Relaxed crystal structures

Li2AlCrO4 (C2/m), relaxed in r2SCAN+U:
{"group": "C2/m", "cell": {"a": 9.647, "b": 2.836, "c": 4.973, "beta": 99.83}, "sites": [["Cr", "2a", 0, 0, 0], ["Al", "2d", 0, 0.5, 0.5], ["Li", "4i", 0.25, 0, 0.7472], ["O", "4i", 0.1086, 0, 0.3779], ["O", "4i", 0.612, 0, 0.8573]]}

Al3CrO6 (R3), relaxed in r2SCANh:
{"group": "R3", "cell": {"a": 4.808, "c": 13.097}, "sites": [["Cr", "3a", 0, 0, 0.35], ["Al", "3a", 0, 0, 0.148], ["Al", "3a", 0, 0, 0.6494], ["Al", "3a", 0, 0, 0.8515], ["O", "9b", 0.3099, -0.0037, 0.2488], ["O", "9b", 0.6934, -0.0141, 0.7515]]}
